Relaxed structures: Pnma Ni2Si(100) on C2/c Y2SiO5(20-1)

5 cells of Ni2Si(100) on 2 of Y2SiO5(20-1), with [001] along [010]; the film is strained by −3.3% and −4.2% in the plane and +7.2% along its normal. The learned potential PET-MAD placed the film on the substrate, for up to three pairs of terminations. DFT then relaxed up to 6 Å on each side of the interface, with the rest of the substrate held and the rest of the film rigid, and the same atoms of each slab alone.

The strained slab of Pnma Ni2Si(100) alone (100 Ni and 50 Si atoms), relaxed in r2SCAN+rVV10:
150
Lattice="6.704 0 0 0 17.875 0 0 0 25.6" pbc="T T F"
Ni 3.702 0.977 6.654
Ni 3.702 4.552 6.654
Ni 3.702 8.127 6.654
Ni 3.702 11.702 6.654
Ni 3.702 15.277 6.654
Si 2.503 2.765 7.18
Si 2.503 6.34 7.18
Si 2.503 9.915 7.18
Si 2.503 13.49 7.18
Si 2.503 17.065 7.18
Ni 1.285 0.977 7.439
Si 5.802 0.977 7.371
Ni 1.285 4.552 7.439
Si 5.802 4.552 7.371
Ni 1.285 8.127 7.439
Si 5.802 8.127 7.371
Ni 1.285 11.702 7.439
Si 5.802 11.702 7.371
Ni 1.285 15.277 7.439
Si 5.802 15.277 7.371
Ni 4.614 2.764 8.045
Ni 4.614 6.339 8.045
Ni 4.614 9.914 8.045
Ni 4.614 13.489 8.045
Ni 4.614 17.064 8.045
Ni 0.291 2.765 8.705
Ni 0.291 6.34 8.705
Ni 0.291 9.915 8.705
Ni 0.291 13.49 8.705
Ni 0.291 17.065 8.705
Ni 3.041 0.977 9.168
Ni 3.041 4.552 9.168
Ni 3.041 8.127 9.168
Ni 3.041 11.702 9.168
Ni 3.041 15.277 9.168
Ni 5.458 0.977 9.696
Ni 5.458 4.552 9.696
Ni 5.458 8.127 9.696
Ni 5.458 11.702 9.696
Ni 5.458 15.277 9.696
Si 0.932 0.977 9.99
Si 0.932 4.552 9.99
Si 0.932 8.127 9.99
Si 0.932 11.702 9.99
Si 0.932 15.277 9.99
Si 4.228 2.764 10.252
Si 4.228 6.339 10.252
Si 4.228 9.914 10.252
Si 4.228 13.489 10.252
Si 4.228 17.064 10.252
Ni 2.068 2.765 10.684
Ni 2.068 6.34 10.684
Ni 2.068 9.915 10.684
Ni 2.068 13.49 10.684
Ni 2.068 17.065 10.684
Ni 6.318 2.763 11.31
Ni 6.318 6.338 11.31
Ni 6.318 9.913 11.31
Ni 6.318 13.488 11.31
Ni 6.318 17.063 11.31
Ni 3.741 0.977 11.717
Ni 3.741 4.552 11.717
Ni 3.741 8.127 11.717
Ni 3.741 11.702 11.717
Ni 3.741 15.277 11.717
Ni 1.265 0.979 12.318
Ni 1.265 4.554 12.318
Ni 1.265 8.129 12.318
Ni 1.265 11.704 12.318
Ni 1.265 15.279 12.318
Si 5.816 0.974 12.713
Si 5.816 4.549 12.713
Si 5.816 8.124 12.713
Si 5.816 11.699 12.713
Si 5.816 15.274 12.713
Si 2.465 2.762 12.886
Si 2.465 6.337 12.886
Si 2.465 9.912 12.886
Si 2.465 13.487 12.886
Si 2.465 17.062 12.886
Ni 4.618 2.767 13.283
Ni 4.618 6.341 13.283
Ni 4.618 9.916 13.283
Ni 4.618 13.492 13.283
Ni 4.618 17.067 13.283
Ni 0.382 2.764 13.916
Ni 0.382 6.339 13.916
Ni 0.382 9.914 13.916
Ni 0.382 13.489 13.916
Ni 0.382 17.064 13.916
Ni 2.956 0.976 14.324
Ni 2.956 4.551 14.324
Ni 2.956 8.126 14.324
Ni 2.956 11.701 14.324
Ni 2.956 15.276 14.324
Ni 5.422 0.975 14.916
Ni 5.422 4.55 14.916
Ni 5.422 8.125 14.916
Ni 5.422 11.7 14.916
Ni 5.422 15.275 14.916
Si 0.859 0.975 15.351
Si 0.859 4.55 15.351
Si 0.859 8.125 15.351
Si 0.859 11.7 15.351
Si 0.859 15.275 15.351
Si 4.237 2.762 15.547
Si 4.237 6.337 15.547
Si 4.237 9.912 15.547
Si 4.237 13.487 15.547
Si 4.237 17.062 15.547
Ni 2.083 2.763 15.934
Ni 2.083 6.338 15.934
Ni 2.083 9.913 15.934
Ni 2.083 13.488 15.934
Ni 2.083 17.063 15.934
Ni 6.303 2.761 16.535
Ni 6.303 6.337 16.535
Ni 6.303 9.912 16.535
Ni 6.303 13.486 16.535
Ni 6.303 17.061 16.535
Ni 3.806 0.974 16.989
Ni 3.806 4.549 16.989
Ni 3.806 8.124 16.989
Ni 3.806 11.699 16.989
Ni 3.806 15.274 16.989
Ni 1.321 0.975 17.539
Ni 1.321 4.55 17.539
Ni 1.321 8.125 17.539
Ni 1.321 11.7 17.539
Ni 1.321 15.275 17.539
Si 2.531 2.762 18.196
Si 2.531 6.337 18.196
Si 2.531 9.912 18.196
Si 2.531 13.487 18.196
Si 2.531 17.062 18.196
Si 5.904 0.974 18.288
Si 5.904 4.549 18.288
Si 5.904 8.124 18.288
Si 5.904 11.699 18.288
Si 5.904 15.274 18.288
Ni 4.66 2.762 18.533
Ni 4.66 6.337 18.533
Ni 4.66 9.912 18.533
Ni 4.66 13.487 18.533
Ni 4.66 17.062 18.533
Ni 0.42 2.765 18.945
Ni 0.42 6.34 18.945
Ni 0.42 9.915 18.945
Ni 0.42 13.49 18.945
Ni 0.42 17.065 18.945

The interface (100 Ni, 120 O, 74 Si and 48 Y atoms), relaxed in r2SCAN+rVV10:
342
Lattice="6.704 0 0 0 17.875 0 0 0 48" pbc="T T F"
O 3.131 0.918 7.023
O 6.483 9.856 7.023
O 0.349 5.807 7.575
O 3.701 14.744 7.575
Y 4.958 5.235 7.961
O 4.934 7.508 7.979
Y 1.606 14.172 7.961
O 1.582 16.445 7.979
O 3.585 3.387 8.057
O 0.233 12.325 8.057
Si 2.755 1.951 8.175
Y 0.362 7.988 8.151
Si 6.107 10.889 8.175
Y 3.714 16.925 8.151
O 2.525 8.719 8.398
O 5.877 17.656 8.398
O 1.224 2.347 8.648
O 4.576 11.284 8.648
Y 5.622 1.935 9.042
O 3.182 6.132 8.993
Si 3.66 7.705 8.971
Y 2.27 10.873 9.042
O 6.534 15.07 8.993
Si 0.308 16.643 8.971
Y 1.448 4.76 9.13
Y 4.8 13.697 9.13
O 3.427 1.187 9.506
O 5.942 4.146 9.511
O 0.075 10.125 9.506
O 2.59 13.084 9.511
O 0.807 6.858 10.127
O 4.159 15.795 10.127
O 4.192 8.215 10.414
O 0.84 17.152 10.414
O 6.092 1.834 11.076
O 2.74 10.772 11.076
Y 1.714 1.258 11.22
Y 5.066 10.195 11.22
O 1.453 3.858 11.4
O 4.805 12.796 11.4
Y 5.89 4.036 11.747
Si 0.591 7.222 11.681
Y 2.538 12.974 11.747
Si 3.943 16.159 11.681
O 3.839 4.965 11.848
O 0.487 13.903 11.848
O 6.633 8.68 11.957
O 3.281 17.618 11.957
O 3.361 2.421 12.304
O 6.266 6.15 12.334
O 0.009 11.358 12.304
O 2.914 15.087 12.334
Si 2.741 3.924 12.437
Y 4.201 7.116 12.422
Si 6.093 12.862 12.437
Y 0.849 16.053 12.422
O 1.938 7.293 12.632
O 5.29 16.231 12.632
Y 5.062 0.92 12.824
Y 1.71 9.857 12.824
O 0.649 0.375 13.032
O 4.001 9.313 13.032
O 5.722 2.968 13.697
O 2.37 11.906 13.697
O 2.37 4.363 13.945
O 5.722 13.301 13.945
O 4.001 6.956 14.61
O 0.649 15.894 14.61
Y 1.71 6.412 14.818
Y 5.062 15.349 14.818
O 5.29 0.038 15.01
O 1.938 8.976 15.01
Y 0.849 0.216 15.22
Si 6.093 3.407 15.205
Y 4.201 9.153 15.22
Si 2.741 12.345 15.205
O 2.914 1.182 15.308
O 0.009 4.911 15.338
O 6.266 10.119 15.308
O 3.361 13.848 15.338
O 6.695 7.564 15.843
O 3.344 16.502 15.843
O 0.438 2.356 15.873
O 3.79 11.293 15.873
Si 3.963 0.131 15.976
Y 2.503 3.322 15.961
Si 0.611 9.068 15.976
Y 5.855 12.259 15.961
O 4.766 3.5 16.172
O 1.414 12.437 16.172
Y 4.994 6.064 16.363
Y 1.642 15.001 16.363
O 2.703 5.519 16.572
O 6.055 14.457 16.572
O 4.334 8.112 17.236
O 0.982 17.049 17.236
O 4.334 0.57 17.484
O 0.982 9.507 17.484
O 2.703 3.162 18.149
O 6.055 12.1 18.149
Y 4.994 2.618 18.357
Y 1.642 11.555 18.357
O 4.766 5.182 18.549
O 1.414 14.119 18.549
Si 3.963 8.551 18.744
Si 0.611 17.488 18.744
Y 2.503 5.36 18.759
O 0.438 6.325 18.847
Y 5.855 14.297 18.759
O 3.79 15.263 18.847
O 6.695 1.117 18.878
O 3.344 10.054 18.878
O 0.009 3.771 19.382
O 2.914 7.5 19.412
O 3.361 12.708 19.382
O 6.266 16.437 19.412
Si 6.093 5.274 19.515
Y 0.849 8.466 19.501
Si 2.741 14.212 19.515
Y 4.201 17.403 19.501
O 5.29 8.643 19.711
O 1.938 17.581 19.711
Y 1.71 2.27 19.903
Y 5.062 11.207 19.903
O 4.001 1.725 20.111
O 0.649 10.663 20.111
O 2.37 4.318 20.776
O 5.722 13.255 20.776
O 5.722 5.713 21.023
O 2.37 14.651 21.023
O 0.649 8.306 21.688
O 4.001 17.244 21.688
Y 5.062 7.761 21.896
Y 1.71 16.699 21.896
O 1.938 1.388 22.088
O 5.29 10.326 22.088
Y 4.189 1.604 22.295
Si 2.748 4.793 22.262
Y 0.842 10.509 22.305
Si 6.08 13.693 22.278
O 3.363 6.293 22.377
O 0.031 15.178 22.416
O 6.271 2.531 22.492
O 2.902 11.48 22.459
O 3.767 3.756 23.002
O 3.354 8.927 22.96
O 0.388 12.646 23.019
O 0.05 17.834 22.959
Si 0.646 1.472 23.113
Y 5.87 4.684 23.134
Si 3.982 10.428 23.088
Y 2.472 13.626 23.107
O 1.417 4.902 23.212
O 4.73 13.795 23.197
Y 1.635 7.425 23.416
Y 5.012 16.371 23.382
O 6.038 6.865 23.733
O 2.683 15.812 23.698
O 4.367 0.511 24.195
O 0.874 9.424 24.271
O 1.107 1.908 24.597
O 4.423 10.882 24.572
Y 1.891 3.977 25.321
O 6.255 4.526 25.322
Y 5.13 12.939 25.334
O 2.779 13.486 25.321
O 4.889 15.402 25.461
O 1.586 6.546 25.563
Si 4.112 0.995 25.717
O 3.51 2.511 25.833
Si 0.746 9.943 25.794
Y 5.973 6.671 25.938
Y 2.59 15.671 25.851
O 3.973 7.799 26.038
O 6.679 11.375 25.971
O 0.54 16.642 26.011
O 3.686 5.254 26.313
O 3.038 17.812 26.332
O 2.194 10.265 26.431
O 0.175 14.111 26.413
O 5.535 1.199 26.471
Si 2.908 6.675 26.516
Si 6.147 15.563 26.494
O 6.525 8.844 26.61
Y 0.991 0.879 26.685
Y 4.367 9.932 26.653
Y 5.237 3.451 27.014
O 1.003 3.097 27.149
Y 1.755 12.447 27.066
O 4.162 12.163 27.22
O 5.406 16.036 27.857
O 2.377 7.048 28.005
Ni 6.578 8.823 28.647
Si 1.1 3.369 28.847
Si 4.337 12.375 28.914
Ni 6.606 5.188 29.244
Si 1.096 6.988 29.172
Si 4.321 15.906 29.208
Si 4.212 1.675 29.392
Si 4.467 5.206 29.358
Si 4.495 8.795 29.394
Ni 6.632 15.994 29.43
Ni 6.483 1.696 29.504
Si 1.102 10.53 29.498
Ni 6.481 12.288 29.488
Si 1.006 14.104 29.606
Ni 3.189 14.099 29.699
Si 1.069 17.818 29.681
Ni 3.096 3.543 29.794
Ni 3.277 10.556 29.806
Ni 3.283 7.006 29.889
Ni 3.238 17.677 29.945
Ni 5.743 7.153 30.499
Ni 5.486 3.468 30.635
Ni 5.715 10.339 30.569
Ni 5.495 14.169 30.559
Ni 5.512 17.734 30.703
Ni 1.454 8.666 30.8
Ni 1.649 5.316 30.92
Ni 1.761 1.711 30.991
Ni 1.698 12.32 31.031
Ni 1.7 15.906 31.015
Ni 4.145 12.285 31.349
Ni 4.078 5.283 31.589
Ni 4.005 8.774 31.596
Ni 4.085 15.914 31.607
Ni 4.109 1.66 31.703
Si 6.261 5.234 31.834
Si 6.314 1.681 31.882
Si 6.254 12.338 31.883
Si 6.27 15.914 31.874
Si 2.921 14.08 32.024
Si 2.89 3.481 32.085
Si 2.813 7.011 32.123
Si 6.174 8.758 32.078
Si 2.862 10.577 32.078
Si 2.914 17.724 32.196
Ni 0.736 3.475 32.538
Ni 0.723 10.544 32.547
Ni 0.742 14.123 32.529
Ni 0.737 17.737 32.517
Ni 0.689 6.991 32.583
Ni 4.965 3.472 33.213
Ni 4.928 7.006 33.199
Ni 4.929 10.593 33.158
Ni 4.943 14.087 33.161
Ni 4.994 17.705 33.239
Ni 2.384 1.665 33.618
Ni 2.404 5.218 33.597
Ni 2.38 8.796 33.591
Ni 2.441 12.358 33.577
Ni 2.393 15.905 33.599
Ni 6.638 12.357 34.147
Ni 6.631 15.924 34.139
Ni 6.627 1.643 34.151
Ni 6.622 5.215 34.158
Ni 6.621 8.788 34.247
Si 4.481 1.643 34.578
Si 4.486 5.213 34.614
Si 4.463 8.793 34.592
Si 4.502 12.357 34.623
Si 4.484 15.915 34.581
Si 1.123 3.429 34.786
Si 1.123 7.004 34.786
Si 1.123 10.579 34.786
Si 1.123 14.154 34.786
Si 1.123 17.729 34.786
Ni 3.275 3.424 35.183
Ni 3.275 6.999 35.183
Ni 3.275 10.574 35.183
Ni 3.275 14.149 35.183
Ni 3.275 17.724 35.183
Ni 5.733 3.401 35.821
Ni 5.733 6.976 35.821
Ni 5.733 10.551 35.821
Ni 5.733 14.126 35.821
Ni 5.733 17.701 35.821
Ni 1.565 1.638 36.214
Ni 1.565 5.213 36.214
Ni 1.565 8.788 36.214
Ni 1.565 12.363 36.214
Ni 1.565 15.938 36.214
Ni 4.056 1.631 36.807
Ni 4.056 5.206 36.807
Ni 4.056 8.781 36.807
Ni 4.056 12.356 36.807
Ni 4.056 15.931 36.807
Si 6.204 1.628 37.3
Si 6.204 5.203 37.3
Si 6.204 8.778 37.3
Si 6.204 12.353 37.3
Si 6.204 15.928 37.3
Si 2.886 3.42 37.468
Si 2.886 6.995 37.468
Si 2.886 10.57 37.468
Si 2.886 14.145 37.468
Si 2.886 17.72 37.468
Ni 0.703 3.419 37.896
Ni 0.703 6.994 37.896
Ni 0.703 10.569 37.896
Ni 0.703 14.144 37.896
Ni 0.703 17.719 37.896
Ni 4.997 3.418 38.372
Ni 4.997 6.993 38.372
Ni 4.997 10.568 38.372
Ni 4.997 14.143 38.372
Ni 4.997 17.718 38.372
Ni 2.217 1.633 38.69
Ni 2.217 5.207 38.69
Ni 2.217 8.783 38.69
Ni 2.217 12.357 38.69
Ni 2.217 15.932 38.69
Ni 6.505 1.632 39.549
Ni 6.505 5.207 39.549
Ni 6.505 8.782 39.549
Ni 6.505 12.357 39.549
Ni 6.505 15.932 39.549
Ni 3.184 3.419 40.004
Ni 3.184 6.994 40.004
Ni 3.184 10.569 40.004
Ni 3.184 14.144 40.004
Ni 3.184 17.719 40.004
Si 0.972 3.42 40.234
Si 0.972 6.995 40.234
Si 0.972 10.57 40.234
Si 0.972 14.145 40.234
Si 0.972 17.72 40.234
Si 4.345 1.633 40.361
Si 4.345 5.207 40.361
Si 4.345 8.783 40.361
Si 4.345 12.357 40.361
Si 4.345 15.932 40.361
Ni 5.543 3.42 40.929
Ni 5.543 6.995 40.929
Ni 5.543 10.57 40.929
Ni 5.543 14.145 40.929
Ni 5.543 17.72 40.929
Ni 1.961 1.632 41.116
Ni 1.961 5.207 41.116
Ni 1.961 8.782 41.116
Ni 1.961 12.357 41.116
Ni 1.961 15.932 41.116

The strained slab of Pnma Ni2Si(100) alone (100 Ni and 50 Si atoms), relaxed in r2SCAN+rVV10:
150
Lattice="6.704 0 0 0 17.875 0 0 0 25.6" pbc="T T F"
Si 4.284 1.633 6.869
Ni 6.521 1.629 6.872
Si 4.283 5.207 6.866
Ni 6.521 5.208 6.872
Si 4.288 8.78 6.865
Ni 6.525 8.782 6.865
Si 4.285 12.356 6.864
Ni 6.522 12.351 6.869
Si 4.284 15.927 6.867
Ni 6.521 15.93 6.872
Si 1.068 3.419 7.114
Si 1.077 6.995 7.096
Si 1.084 10.567 7.084
Si 1.068 14.14 7.112
Si 1.076 17.717 7.1
Ni 3.209 3.42 7.525
Ni 3.214 6.996 7.525
Ni 3.218 10.567 7.524
Ni 3.208 14.141 7.525
Ni 3.214 17.717 7.523
Ni 5.541 3.418 8.122
Ni 5.548 6.996 8.124
Ni 5.552 10.566 8.126
Ni 5.542 14.141 8.121
Ni 5.545 17.717 8.125
Ni 1.716 1.628 8.527
Ni 1.714 5.21 8.528
Ni 1.712 8.783 8.527
Ni 1.713 12.349 8.528
Ni 1.715 15.932 8.528
Ni 4.109 1.63 9.208
Ni 4.109 5.207 9.206
Ni 4.109 8.781 9.205
Ni 4.109 12.353 9.205
Ni 4.109 15.929 9.207
Si 6.293 1.63 9.392
Si 6.293 5.206 9.393
Si 6.292 8.78 9.395
Si 6.292 12.354 9.394
Si 6.293 15.929 9.393
Si 2.911 3.419 9.77
Si 2.91 6.994 9.77
Si 2.909 10.567 9.769
Si 2.911 14.141 9.77
Si 2.911 17.717 9.77
Ni 0.735 3.418 10.059
Ni 0.735 6.994 10.062
Ni 0.735 10.568 10.064
Ni 0.735 14.142 10.06
Ni 0.735 17.718 10.061
Ni 5.011 3.417 10.765
Ni 5.01 6.992 10.765
Ni 5.01 10.566 10.766
Ni 5.01 14.14 10.765
Ni 5.01 17.716 10.766
Ni 2.389 1.631 11.177
Ni 2.389 5.206 11.177
Ni 2.388 8.781 11.177
Ni 2.389 12.356 11.177
Ni 2.389 15.93 11.177
Ni 6.631 1.629 11.681
Ni 6.631 5.204 11.682
Ni 6.63 8.779 11.684
Ni 6.631 12.354 11.683
Ni 6.631 15.929 11.682
Si 4.491 1.627 12.136
Si 4.492 5.202 12.136
Si 4.491 8.777 12.136
Si 4.492 12.352 12.137
Si 4.492 15.927 12.136
Si 1.121 3.422 12.324
Si 1.121 6.997 12.324
Si 1.121 10.572 12.324
Si 1.121 14.147 12.324
Si 1.121 17.722 12.324
Ni 3.273 3.417 12.721
Ni 3.273 6.992 12.721
Ni 3.273 10.567 12.721
Ni 3.273 14.142 12.721
Ni 3.273 17.717 12.721
Ni 5.732 3.394 13.359
Ni 5.732 6.969 13.359
Ni 5.732 10.544 13.359
Ni 5.732 14.119 13.359
Ni 5.732 17.694 13.359
Ni 1.564 1.631 13.752
Ni 1.564 5.206 13.752
Ni 1.564 8.781 13.752
Ni 1.564 12.356 13.752
Ni 1.564 15.931 13.752
Ni 4.054 1.624 14.346
Ni 4.054 5.199 14.346
Ni 4.054 8.774 14.346
Ni 4.054 12.349 14.346
Ni 4.054 15.924 14.346
Si 6.202 1.621 14.839
Si 6.202 5.196 14.839
Si 6.202 8.771 14.839
Si 6.202 12.346 14.839
Si 6.202 15.921 14.839
Si 2.884 3.413 15.007
Si 2.884 6.988 15.007
Si 2.884 10.563 15.007
Si 2.884 14.138 15.007
Si 2.884 17.713 15.007
Ni 0.701 3.412 15.434
Ni 0.701 6.987 15.434
Ni 0.701 10.562 15.434
Ni 0.701 14.137 15.434
Ni 0.701 17.712 15.434
Ni 4.995 3.41 15.911
Ni 4.995 6.986 15.911
Ni 4.995 10.56 15.911
Ni 4.995 14.136 15.911
Ni 4.995 17.71 15.911
Ni 2.215 1.625 16.228
Ni 2.215 5.2 16.228
Ni 2.215 8.775 16.228
Ni 2.215 12.35 16.228
Ni 2.215 15.925 16.228
Ni 6.503 1.625 17.087
Ni 6.503 5.2 17.087
Ni 6.503 8.775 17.087
Ni 6.503 12.35 17.087
Ni 6.503 15.925 17.087
Ni 3.183 3.412 17.542
Ni 3.183 6.987 17.542
Ni 3.183 10.562 17.542
Ni 3.183 14.137 17.542
Ni 3.183 17.712 17.542
Si 0.97 3.413 17.773
Si 0.97 6.988 17.773
Si 0.97 10.563 17.773
Si 0.97 14.138 17.773
Si 0.97 17.713 17.773
Si 4.343 1.625 17.899
Si 4.343 5.2 17.899
Si 4.343 8.775 17.899
Si 4.343 12.35 17.899
Si 4.343 15.925 17.899
Ni 5.541 3.413 18.467
Ni 5.541 6.987 18.467
Ni 5.541 10.562 18.467
Ni 5.541 14.137 18.467
Ni 5.541 17.712 18.467
Ni 1.959 1.625 18.654
Ni 1.959 5.2 18.654
Ni 1.959 8.775 18.654
Ni 1.959 12.35 18.654
Ni 1.959 15.925 18.654
